Relaxed point defects in MgCdTe2 (R3m)

Each is one defect in a periodic cell, named by the atoms that it adds and removes. Nearby atoms may have rearranged, and its site needn't be the most stable one. Unless it was free, the lattice is the bulk crystal's, which may come from another functional.

Mg in place of one Te atom (Cd12Mg13Te23, charge -1, atomic moments summing to 0.4 μB), relaxed in r2SCAN:
48
Lattice="-9.2161 2.6605 -7.5053 -2.304 -9.3116 -7.5053 -11.5201 1.3302 7.5053" pbc="T T T"
Mg -9.475 -5.451 -11.935
Te -13.828 -5.2 -10.379
Cd -8.908 -7.651 -10.319
Cd -11.095 -3.89 -10.282
Mg -9.401 -5.424 -8.408
Mg -18.471 -5.331 -7.565
Mg -13.883 -5.335 -7.596
Mg -11.512 -1.26 -7.479
Mg -4.586 -5.432 -7.434
Mg -6.996 -1.259 -7.439
Te -11.512 -6.647 -6.819
Te -7.055 -6.609 -6.822
Te -9.253 -2.802 -6.818
Te -18.424 -2.66 -6.68
Te -13.835 -2.662 -6.657
Te -16.166 -6.664 -6.633
Te -11.452 1.373 -6.533
Cd -6.943 -6.686 -3.959
Cd -11.446 -6.611 -3.964
Cd -9.267 -2.655 -3.957
Cd -4.737 -2.735 -3.876
Cd -16.099 -6.664 -3.775
Cd -13.869 -2.645 -3.802
Cd -16.134 1.278 -3.801
Cd -18.579 -2.763 -3.695
Cd -11.4 1.406 -3.669
Te -9.23 -8.014 -2.874
Te -11.551 -3.987 -2.874
Te -7.012 -4.043 -2.883
Te -9.114 -0.045 -2.875
Te -16.142 -4.005 -2.759
Te -2.378 -3.771 -2.76
Te -4.46 -0.17 -2.76
Te -18.445 -0.023 -2.763
Te -13.789 0.016 -2.816
Mg -11.542 -4.022 -0.06
Mg -6.905 -3.988 -0.076
Mg -9.253 -0.044 -0.092
Mg -13.772 -7.951 -0.036
Mg -13.848 -0.022 -0.008
Mg -4.545 -0.025 0.026
Te -16.178 -1.362 0.809
Te -6.916 -1.341 0.848
Te -11.541 -1.363 0.874
Te -13.703 -5.377 1.109
Te -18.422 2.789 1.106
Cd -11.506 -1.31 3.735
Te -11.422 1.38 4.652

Mg in place of one Te atom (Cd12Mg13Te23, charge -3, atomic moments summing to 0.4 μB), relaxed in r2SCAN:
48
Lattice="-9.2161 2.6605 -7.5053 -2.304 -9.3116 -7.5053 -11.5201 1.3302 7.5053" pbc="T T T"
Te -13.677 -5.268 -10.355
Cd -9.104 -6.949 -10.118
Cd -10.572 -4.413 -10.123
Mg -18.441 -5.339 -7.701
Mg -9.247 -5.336 -7.71
Mg -13.835 -5.36 -7.588
Mg -11.489 -1.343 -7.603
Te -18.504 -2.706 -6.765
Te -16.169 -6.648 -6.656
Te -13.847 -2.668 -6.684
Te -11.557 -6.674 -6.581
Te -6.887 -6.628 -6.612
Te -9.187 -2.645 -6.61
Te -11.544 1.316 -6.641
Mg -20.787 -4.022 -5.192
Cd -11.607 -6.705 -3.765
Cd -6.784 -6.656 -3.768
Cd -13.899 -2.675 -3.822
Cd -9.16 -2.548 -3.765
Cd -16.174 1.273 -3.823
Cd -16.286 -6.608 -3.748
Cd -4.4 -2.543 -3.663
Cd -11.445 1.373 -3.733
Cd -19.14 -3.06 -3.142
Te -9.202 -7.997 -2.958
Te -11.529 -3.975 -2.96
Te -2.304 -4.24 -2.871
Te -6.856 -3.958 -2.868
Te -9.097 0.099 -2.851
Te -4.821 0.122 -2.874
Te -16.219 -3.928 -2.831
Te -18.421 -0.105 -2.825
Te -13.813 0.004 -2.845
Mg -11.539 -3.994 -0.197
Mg -6.958 -4.02 -0.091
Mg -9.252 0.007 -0.083
Mg -4.602 0.036 -0.1
Mg -16.086 -4 -0.038
Mg -18.418 0.042 -0.031
Mg -13.836 -0.012 -0.033
Te -13.748 -5.382 0.814
Te -6.925 -1.349 0.821
Te -18.447 2.76 0.815
Te -11.533 -1.372 0.853
Te -16.121 -1.328 0.889
Cd -11.562 -1.492 3.76
Te -11.655 1.252 4.575
Mg -11.569 1.303 7.342

Cd in place of one Te atom (Cd13Mg12Te23, charge +4), relaxed in r2SCAN:
48
Lattice="-9.2161 2.6605 -7.5053 -2.304 -9.3116 -7.5053 -11.5201 1.3302 7.5053" pbc="T T T"
Cd -11.506 -3.705 -11.384
Te -13.892 -5.275 -10.388
Te -9.151 -5.28 -10.424
Cd -11.514 -6.642 -10.001
Mg -8.549 -4.931 -7.761
Mg -14.477 -4.983 -7.703
Mg -11.569 -1.327 -7.473
Mg -18.415 -5.362 -7.388
Mg -4.567 -5.319 -7.413
Mg -16.08 -1.301 -7.381
Mg -6.891 -1.29 -7.413
Mg -9.281 2.621 -7.445
Te -18.42 -2.651 -6.684
Te -6.873 -6.698 -6.587
Te -9.239 -2.595 -6.587
Te -11.564 1.309 -6.601
Te -16.152 -6.727 -6.52
Te -13.808 -2.653 -6.518
Cd -18.122 -2.485 -3.945
Cd -6.65 1.206 -3.876
Cd -7.168 -6.432 -3.841
Cd -9.158 -2.988 -3.841
Cd -4.56 -2.633 -3.815
Cd -11.755 1.192 -3.845
Cd -16.086 -6.611 -3.706
Cd -13.906 -2.702 -3.694
Cd -16.205 1.286 -3.692
Cd -11.489 -6.634 -2.957
Te -9.204 -0.076 -2.88
Te -9.135 -8.041 -2.7
Te -16.172 -4.014 -2.7
Te -11.535 -3.891 -2.705
Te -6.822 -3.936 -2.688
Te -2.295 -3.889 -2.728
Te -13.924 -0.056 -2.728
Te -18.471 -0.029 -2.7
Te -4.511 -0.043 -2.73
Mg -9.251 -0.736 -0.197
Mg -13.882 -0.034 0.04
Mg -4.633 -0.039 0.031
Mg -11.553 -3.959 0.113
Te -13.817 -5.363 0.876
Te -16.163 -1.347 0.91
Te -18.46 2.692 0.879
Te -11.599 -1.318 0.983
Te -6.899 -1.318 0.988
Cd -11.464 -1.324 3.797
Te -11.547 1.31 4.774

Cd in place of one Te atom (Cd13Mg12Te23, charge -2), relaxed in r2SCAN:
48
Lattice="-9.2161 2.6605 -7.5053 -2.304 -9.3116 -7.5053 -11.5201 1.3302 7.5053" pbc="T T T"
Cd -8.975 -5.217 -10.948
Te -13.971 -5.287 -10.361
Cd -11.328 -4.069 -10.196
Mg -9.558 -5.529 -8.132
Mg -13.94 -5.347 -7.576
Mg -18.533 -5.334 -7.514
Mg -11.464 -1.271 -7.545
Mg -22.94 -5.258 -7.423
Te -18.305 -2.581 -6.956
Te -7.034 -6.585 -6.847
Te -9.22 -2.805 -6.846
Te -11.657 -6.731 -6.669
Te -13.786 -2.652 -6.707
Te -16.206 -6.671 -6.624
Te -11.47 1.362 -6.59
Cd -18.317 -2.571 -4.072
Cd -6.978 -6.627 -4.008
Cd -9.227 -2.748 -4.01
Cd -4.577 -2.65 -3.971
Cd -11.565 -6.683 -3.815
Cd -16.13 -6.616 -3.762
Cd -13.77 -2.672 -3.847
Cd -16.109 1.385 -3.849
Cd -11.48 1.355 -3.746
Te -6.876 -3.974 -2.999
Te -9.226 -7.951 -2.851
Te -11.504 -4.02 -2.855
Te -13.83 -0.001 -2.86
Te -16.06 -3.949 -2.842
Te -2.352 -3.881 -2.815
Te -9.278 -0.165 -2.848
Te -4.527 -0.106 -2.82
Te -18.369 0.058 -2.839
Cd -6.899 1.492 -2.707
Mg -6.799 -3.923 -0.212
Mg -9.302 -0.088 -0.064
Mg -13.849 -0.009 -0.05
Mg -16.05 -4.087 -0.019
Mg -11.587 -4.069 -0.014
Mg -4.528 0.019 -0.045
Mg -18.48 0.115 -0.013
Te -16.164 -1.35 0.727
Te -6.887 -1.297 0.797
Te -11.584 -1.386 0.882
Te -13.796 -5.327 1.102
Te -18.428 2.693 1.102
Cd -11.505 -1.342 3.743
Te -11.534 1.325 4.748

Cd in place of one Te atom (Cd13Mg12Te23, charge -4), relaxed in r2SCAN:
48
Lattice="-9.2161 2.6605 -7.5053 -2.304 -9.3116 -7.5053 -11.5201 1.3302 7.5053" pbc="T T T"
Te -13.758 -5.312 -10.355
Cd -10.696 -4.494 -10.059
Cd -9.258 -7.041 -10.005
Mg -9.146 -5.273 -7.716
Mg -13.834 -5.373 -7.589
Mg -18.485 -5.308 -7.65
Mg -11.47 -1.339 -7.641
Te -16.175 -6.665 -6.686
Te -18.439 -2.672 -6.743
Te -13.813 -2.665 -6.723
Te -11.548 1.324 -6.686
Te -11.527 -6.65 -6.59
Te -6.854 -6.633 -6.597
Te -9.186 -2.613 -6.598
Cd -20.663 -4.022 -4.839
Cd -13.802 -2.714 -3.856
Cd -16.171 1.374 -3.863
Cd -11.65 -6.724 -3.784
Cd -16.282 -6.604 -3.779
Cd -6.808 -6.63 -3.768
Cd -9.154 -2.591 -3.765
Cd -11.506 1.346 -3.776
Cd -4.343 -2.509 -3.745
Te -16.159 -3.914 -2.96
Te -18.385 -0.069 -2.963
Te -9.217 -7.931 -2.925
Te -2.289 -4.265 -2.907
Te -11.479 -4.019 -2.906
Te -6.808 -3.928 -2.885
Te -13.858 -0.014 -2.891
Te -9.186 0.047 -2.857
Te -4.838 0.147 -2.909
Cd -19.12 -3.065 -2.527
Mg -16.077 -4.018 -0.167
Mg -18.43 0.039 -0.17
Mg -11.538 -4.051 -0.122
Mg -6.942 -4.005 -0.106
Mg -13.865 -0.025 -0.081
Mg -9.267 0.026 -0.09
Mg -4.597 0.065 -0.138
Te -13.815 -5.347 0.793
Te -11.552 -1.361 0.817
Te -16.149 -1.346 0.808
Te -6.913 -1.311 0.777
Te -18.446 2.679 0.763
Cd -11.558 -1.482 3.726
Te -11.678 1.243 4.594
Mg -11.52 1.338 7.387

Cd in place of one Te atom (Cd13Mg12Te23, charge +3, atomic moments summing to 0.4 μB), relaxed in r2SCAN:
48
Lattice="-9.2161 2.6605 -7.5053 -2.304 -9.3116 -7.5053 -11.5201 1.3302 7.5053" pbc="T T T"
Cd -11.51 -3.833 -11.397
Te -13.804 -5.332 -10.398
Te -9.233 -5.326 -10.401
Cd -11.502 -6.63 -8.971
Mg -14.285 -5.065 -7.684
Mg -8.792 -5.073 -7.681
Mg -4.597 -5.313 -7.459
Mg -11.543 -1.329 -7.519
Mg -6.901 -1.32 -7.458
Mg -9.26 2.634 -7.47
Mg -18.406 -5.354 -7.439
Mg -16.112 -1.322 -7.417
Te -18.442 -2.664 -6.656
Te -16.127 -6.706 -6.569
Te -6.894 -6.692 -6.588
Te -13.806 -2.647 -6.563
Te -9.24 -2.62 -6.586
Te -11.552 1.31 -6.647
Cd -18.29 -2.578 -3.871
Cd -11.663 1.247 -3.868
Cd -6.769 1.265 -3.886
Cd -7.019 -6.511 -3.789
Cd -9.15 -2.821 -3.787
Cd -4.557 -2.632 -3.808
Cd -16.117 -6.612 -3.742
Cd -13.898 -2.679 -3.731
Cd -16.18 1.28 -3.731
Cd -11.497 -6.639 -3.012
Te -9.214 0.028 -2.89
Te -2.292 -3.953 -2.786
Te -11.53 -3.895 -2.752
Te -13.873 -0.026 -2.773
Te -4.568 -0.009 -2.786
Te -9.136 -8.036 -2.75
Te -16.168 -4.002 -2.746
Te -6.836 -3.945 -2.717
Te -18.458 -0.028 -2.746
Mg -9.225 -0.527 -0.178
Mg -13.869 -0.025 0.003
Mg -4.618 -0.022 -0.014
Mg -11.539 -3.951 0.064
Te -13.822 -5.338 0.834
Te -18.444 2.673 0.839
Te -16.149 -1.339 0.895
Te -11.567 -1.301 0.937
Te -6.89 -1.322 0.942
Cd -11.478 -1.343 3.764
Te -11.561 1.306 4.737

Cd in place of one Te atom (Cd13Mg12Te23, charge -1, atomic moments summing to 0.4 μB), relaxed in r2SCAN:
48
Lattice="-9.2161 2.6605 -7.5053 -2.304 -9.3116 -7.5053 -11.5201 1.3302 7.5053" pbc="T T T"
Cd -8.957 -5.477 -10.615
Te -13.932 -5.227 -10.372
Cd -11.279 -4.089 -10.058
Mg -9.602 -5.124 -7.741
Mg -18.46 -5.335 -7.589
Mg -13.946 -5.326 -7.582
Mg -11.536 -1.158 -7.515
Te -7.115 -6.497 -6.908
Te -18.383 -2.654 -6.794
Te -16.192 -6.686 -6.652
Te -13.796 -2.645 -6.687
Te -11.652 -6.679 -6.648
Te -9.263 -2.569 -6.64
Te -11.566 1.477 -6.611
Cd -6.983 -6.602 -4.043
Cd -18.295 -2.736 -3.933
Cd -4.576 -2.706 -3.9
Cd -6.819 1.258 -3.877
Cd -16.105 -6.67 -3.807
Cd -11.556 -6.663 -3.8
Cd -13.757 -2.66 -3.836
Cd -9.228 -2.644 -3.796
Cd -16.097 1.342 -3.848
Cd -11.494 1.413 -3.766
Te -9.208 -7.968 -2.903
Te -6.902 -3.993 -2.922
Te -18.372 -0.055 -2.909
Te -4.553 -0.096 -2.874
Te -13.803 0.003 -2.852
Te -16 -4.028 -2.808
Te -11.508 -4.015 -2.8
Te -2.304 -3.917 -2.782
Te -9.213 0.011 -2.849
Mg -6.87 -3.981 -0.122
Mg -18.427 -0.052 -0.116
Mg -9.25 -0.027 -0.057
Mg -4.657 0.09 -0.092
Mg -13.809 -7.879 0.038
Mg -16.031 -4.116 0.019
Mg -11.615 -4.074 0.03
Mg -13.827 -0.035 -0.045
Te -18.439 2.598 0.745
Te -16.128 -1.395 0.779
Te -6.911 -1.325 0.802
Te -11.534 -1.369 0.859
Te -13.789 -5.355 1.183
Cd -11.479 -1.359 3.717
Te -11.522 1.307 4.718

Cd in place of one Te atom (Cd13Mg12Te23, charge -3, atomic moments summing to 0.5 μB), relaxed in r2SCAN:
48
Lattice="-9.2161 2.6605 -7.5053 -2.304 -9.3116 -7.5053 -11.5201 1.3302 7.5053" pbc="T T T"
Te -13.644 -5.277 -10.343
Cd -9.076 -7.057 -10.077
Cd -10.64 -4.333 -10.107
Mg -18.471 -5.319 -7.681
Mg -9.197 -5.305 -7.701
Mg -13.831 -5.36 -7.575
Mg -11.493 -1.324 -7.596
Te -18.465 -2.684 -6.775
Te -16.168 -6.65 -6.681
Te -13.839 -2.664 -6.695
Te -11.521 -6.648 -6.609
Te -6.883 -6.645 -6.595
Te -9.204 -2.631 -6.595
Te -11.525 1.332 -6.649
Cd -20.745 -4.03 -4.981
Cd -11.552 -6.668 -3.784
Cd -6.764 -6.67 -3.765
Cd -16.249 -6.625 -3.782
Cd -13.921 -2.683 -3.832
Cd -4.466 -2.581 -3.766
Cd -9.166 -2.533 -3.76
Cd -16.197 1.259 -3.836
Cd -11.449 1.371 -3.756
Te -9.184 -8.012 -2.953
Te -2.318 -4.154 -2.873
Te -11.538 -3.95 -2.94
Te -6.868 -3.965 -2.884
Te -16.284 -3.935 -2.896
Te -18.458 -0.164 -2.897
Te -13.82 0.005 -2.863
Te -4.758 0.067 -2.879
Te -9.088 0.127 -2.84
Cd -19.206 -3.107 -2.737
Mg -11.541 -4.03 -0.16
Mg -16.101 -4.025 -0.1
Mg -6.95 -4.013 -0.101
Mg -18.446 0.032 -0.1
Mg -9.253 0.016 -0.07
Mg -4.591 0.029 -0.096
Mg -13.844 -0.013 -0.05
Te -13.804 -5.355 0.776
Te -11.538 -1.364 0.827
Te -16.143 -1.342 0.823
Te -6.921 -1.34 0.807
Te -18.449 2.697 0.754
Cd -11.556 -1.447 3.728
Te -11.603 1.284 4.562
Mg -11.531 1.33 7.348

One interstitial Mg atom (Cd25Mg26Te50, charge +2), relaxed in r2SCAN:
101
Lattice="-11.5201 -6.6511 7.5053 0 13.3023 7.5053 -11.5201 6.6511 -7.5053" pbc="T T T"
Cd -9.198 5.345 -3.764
Cd -11.488 9.314 -3.763
Cd -13.817 5.323 -3.559
Te -16.15 3.975 -2.801
Te -11.484 3.975 -2.799
Te -6.885 4.013 -2.776
Te -13.817 8.016 -2.8
Te -9.199 7.989 -2.786
Te -11.485 11.982 -2.776
Mg -18.41 0.017 0.023
Mg -13.82 0.016 0.009
Mg -9.228 0.016 0.023
Mg -20.709 4.001 0.023
Mg -16.119 3.995 0.023
Mg -11.518 3.996 0.023
Mg -6.928 4.002 0.025
Mg -18.415 7.977 0.007
Mg -13.818 7.98 0.023
Mg -9.221 7.978 0.012
Mg -4.624 7.973 -0.019
Mg -16.119 11.953 0.024
Mg -11.518 11.953 0.026
Mg -6.928 11.962 -0.019
Mg -9.201 15.96 0.011
Mg -22.931 0.064 0.075
Mg -4.709 0.064 0.076
Mg -13.821 15.846 0.079
Te -18.422 2.665 0.889
Te -13.818 2.667 0.883
Te -9.215 2.665 0.887
Te -4.603 2.699 0.9
Te -16.119 6.652 0.883
Te -11.517 6.652 0.884
Te -6.912 6.658 0.879
Te -13.819 10.639 0.888
Te -9.21 10.639 0.879
Te -11.487 14.618 0.902
Cd -4.735 10.568 3.631
Cd -16.126 -1.294 3.701
Cd -11.508 -1.296 3.699
Cd -6.918 -1.308 3.742
Cd -18.424 2.665 3.723
Cd -13.818 2.667 3.717
Cd -9.214 2.664 3.721
Cd -4.625 2.663 3.741
Cd -2.293 6.453 3.659
Cd -20.703 6.634 3.7
Cd -6.928 6.63 3.703
Cd -16.119 6.652 3.717
Cd -11.518 6.652 3.717
Cd -18.398 10.633 3.699
Cd -13.82 10.641 3.722
Cd -9.242 10.635 3.702
Cd -16.11 14.612 3.743
Cd -11.526 14.613 3.743
Cd -7.08 14.739 3.658
Te -13.817 -2.604 4.724
Te -9.229 -2.642 4.726
Te -16.121 1.34 4.702
Te -11.516 1.339 4.701
Te -6.915 1.337 4.713
Te -18.419 5.321 4.701
Te -13.819 5.323 4.696
Te -9.217 5.32 4.7
Te -4.623 5.329 4.728
Te -20.685 9.286 4.724
Te -16.119 9.309 4.7
Te -11.521 9.309 4.7
Te -6.955 9.284 4.722
Te -2.3 9.314 4.707
Te -18.423 13.278 4.726
Te -13.818 13.292 4.716
Te -9.215 13.279 4.727
Te -4.603 13.303 4.706
Mg -2.298 11.975 5.541
Mg -13.819 -2.645 7.516
Mg -11.492 1.32 7.485
Mg -13.82 5.323 7.474
Mg -9.191 5.306 7.484
Mg -16.124 9.34 7.485
Mg -11.519 9.339 7.483
Mg -6.917 9.309 7.514
Te -16.124 3.993 8.346
Te -11.516 3.991 8.346
Te -13.821 7.984 8.344
Te -11.513 -3.952 8.406
Te -13.818 0.029 8.37
Te -9.203 0.006 8.381
Te -6.907 3.986 8.38
Te -18.406 7.973 8.368
Te -9.233 7.971 8.36
Te -4.634 7.966 8.408
Te -20.701 11.959 8.406
Te -16.117 11.978 8.382
Te -11.522 11.978 8.38
Te -6.938 11.957 8.407
Te -2.3 11.977 8.357
Cd -11.384 3.917 11.137
Cd -13.819 8.136 11.135
Cd -9.029 8.089 11.151
Te -11.517 6.652 12.209

One interstitial Cd atom (Cd26Mg25Te50, charge +2), relaxed in r2SCAN:
101
Lattice="-11.5201 -6.6511 7.5053 0 13.3023 7.5053 -11.5201 6.6511 -7.5053" pbc="T T T"
Cd -13.79 5.328 -3.77
Cd -9.206 5.331 -3.778
Cd -11.486 9.304 -3.802
Te -16.123 4.049 -2.788
Te -11.505 4.01 -2.782
Te -6.903 4.007 -2.802
Te -13.787 7.994 -2.777
Te -9.202 7.988 -2.8
Te -11.469 11.957 -2.784
Mg -23.017 0.014 0.028
Mg -18.428 0.009 0.035
Mg -13.819 0.011 0.032
Mg -9.229 0.017 0.028
Mg -4.603 0.011 0.004
Mg -20.719 3.995 0.014
Mg -16.123 4.003 0.035
Mg -11.526 3.996 0.016
Mg -6.926 3.99 -0.016
Mg -18.421 7.976 0.024
Mg -13.822 7.974 0.026
Mg -9.229 7.976 -0.015
Mg -11.51 11.978 0.005
Mg -16.123 11.877 0.067
Mg -13.724 16.024 0.064
Te -4.6 2.684 0.85
Te -6.903 6.662 0.843
Te -18.424 2.668 0.887
Te -13.822 2.669 0.886
Te -9.215 2.674 0.878
Te -16.123 6.663 0.893
Te -11.515 6.657 0.879
Te -13.793 10.639 0.897
Te -9.193 10.644 0.851
Te -11.49 14.625 0.901
Cd -4.597 2.431 3.637
Cd -7.028 6.591 3.636
Cd -2.169 6.592 3.632
Cd -9.422 10.791 3.635
Cd -4.596 10.789 3.631
Cd -16.121 -1.316 3.72
Cd -11.517 -1.32 3.724
Cd -6.933 -1.318 3.736
Cd -18.423 2.668 3.721
Cd -13.819 2.67 3.72
Cd -9.235 2.654 3.702
Cd -20.7 6.65 3.702
Cd -16.12 6.66 3.727
Cd -11.541 6.657 3.704
Cd -18.401 10.631 3.739
Cd -13.833 10.634 3.736
Cd -11.509 14.674 3.738
Cd -6.903 14.674 3.702
Cd -16.126 14.648 4.013
Te -13.819 -2.647 4.701
Te -9.217 -2.64 4.721
Te -16.12 1.34 4.695
Te -11.52 1.336 4.702
Te -6.932 1.348 4.726
Te -18.419 5.326 4.702
Te -13.82 5.326 4.702
Te -9.252 5.308 4.72
Te -4.6 5.281 4.691
Te -20.712 9.296 4.73
Te -16.117 9.311 4.722
Te -11.521 9.302 4.726
Te -6.952 9.348 4.689
Te -2.245 9.348 4.687
Te -18.465 13.291 4.717
Te -13.783 13.293 4.715
Te -9.194 13.346 4.73
Te -4.601 13.355 4.72
Cd -4.596 8.001 5.546
Mg -13.795 -2.663 7.486
Mg -16.122 1.338 7.473
Mg -11.493 1.322 7.486
Mg -9.213 5.329 7.508
Mg -18.422 5.357 7.487
Mg -13.822 5.356 7.486
Mg -20.717 9.334 7.533
Mg -16.122 9.336 7.519
Mg -11.527 9.337 7.528
Mg -7.002 9.374 7.571
Te -13.819 0.009 8.346
Te -16.122 3.996 8.345
Te -11.508 -3.979 8.384
Te -9.207 0.005 8.384
Te -11.529 3.99 8.353
Te -6.931 3.99 8.406
Te -18.42 7.996 8.383
Te -13.822 7.996 8.38
Te -9.236 7.976 8.406
Te -4.603 7.993 8.419
Te -20.731 11.981 8.4
Te -16.123 11.986 8.392
Te -11.516 11.983 8.397
Te -6.907 12.011 8.403
Te -2.299 12.01 8.402
Cd -11.274 4.144 11.133
Cd -13.819 8.021 11.203
Cd -9.217 8.025 11.244
Te -11.531 6.694 12.235

One Cd vacancy (Cd24Mg25Te50, charge -2), relaxed in r2SCAN:
99
Lattice="-11.5201 -6.6511 7.5053 0 13.3023 7.5053 -11.5201 6.6511 -7.5053" pbc="T T T"
Cd -13.812 5.33 -3.782
Cd -9.226 5.328 -3.782
Cd -11.52 9.302 -3.782
Te -16.125 3.993 -2.806
Te -11.52 3.986 -2.8
Te -6.914 3.992 -2.804
Te -13.829 7.986 -2.8
Te -9.212 7.985 -2.801
Te -11.52 11.971 -2.804
Mg -13.811 0.034 0.001
Mg -9.226 0.041 0.003
Mg -4.613 0.011 -0.012
Mg -16.095 4.011 0.011
Mg -6.948 4.015 0.014
Mg -11.522 4.113 0.036
Mg -13.721 7.922 0.035
Mg -9.321 7.923 0.033
Mg -18.396 7.979 0.001
Mg -4.643 7.978 0.001
Mg -16.098 11.948 0.002
Mg -11.518 11.933 0.014
Mg -6.935 11.945 0.002
Te -18.422 2.668 0.871
Te -13.811 2.673 0.903
Te -9.231 2.678 0.905
Te -4.619 2.673 0.871
Te -16.112 6.658 0.902
Te -6.929 6.662 0.904
Te -13.818 10.623 0.905
Te -9.218 10.624 0.905
Te -11.516 14.62 0.872
Te -11.521 6.653 1.022
Cd -16.13 -1.311 3.72
Cd -11.515 -1.283 3.709
Cd -6.908 -1.302 3.722
Cd -18.426 2.665 3.728
Cd -4.612 2.67 3.73
Cd -20.721 6.643 3.72
Cd -2.319 6.646 3.72
Cd -18.391 10.625 3.71
Cd -4.638 10.627 3.711
Cd -16.105 14.625 3.721
Cd -11.516 14.627 3.731
Cd -6.928 14.624 3.721
Cd -13.828 2.821 3.786
Cd -9.211 2.837 3.791
Cd -15.994 6.57 3.786
Cd -7.049 6.577 3.787
Cd -13.674 10.561 3.79
Cd -9.356 10.562 3.79
Te -13.607 5.449 4.633
Te -9.441 5.467 4.634
Te -11.514 9.039 4.629
Te -13.818 -2.658 4.693
Te -9.215 -2.657 4.696
Te -16.113 1.343 4.701
Te -11.517 1.361 4.688
Te -6.929 1.351 4.702
Te -18.414 5.327 4.701
Te -4.627 5.333 4.702
Te -20.732 9.317 4.693
Te -16.103 9.299 4.688
Te -6.929 9.305 4.693
Te -2.297 9.319 4.693
Te -18.43 13.303 4.696
Te -13.816 13.279 4.702
Te -9.217 13.28 4.703
Te -4.6 13.306 4.694
Mg -13.835 5.316 7.363
Mg -9.195 5.322 7.362
Mg -11.513 9.33 7.358
Mg -13.832 -2.652 7.492
Mg -9.208 -2.652 7.494
Mg -11.519 1.352 7.476
Mg -20.734 9.303 7.492
Mg -16.111 9.303 7.477
Mg -6.918 9.311 7.48
Mg -2.298 9.305 7.493
Mg -18.423 13.308 7.494
Te -11.52 -3.988 8.373
Te -13.826 0.009 8.375
Te -9.213 0.008 8.376
Te -16.12 3.997 8.373
Te -11.513 4.01 8.353
Te -6.912 3.998 8.372
Te -18.428 7.977 8.376
Te -13.806 7.979 8.354
Te -9.219 7.982 8.354
Te -4.604 7.98 8.376
Te -20.735 11.972 8.373
Te -16.122 11.972 8.375
Te -11.517 11.969 8.37
Te -6.914 11.981 8.378
Te -2.304 11.974 8.373
Cd -11.514 3.995 11.178
Cd -13.82 7.988 11.179
Cd -9.207 7.989 11.182
Te -11.513 6.657 12.196
Mg -11.519 6.653 14.989
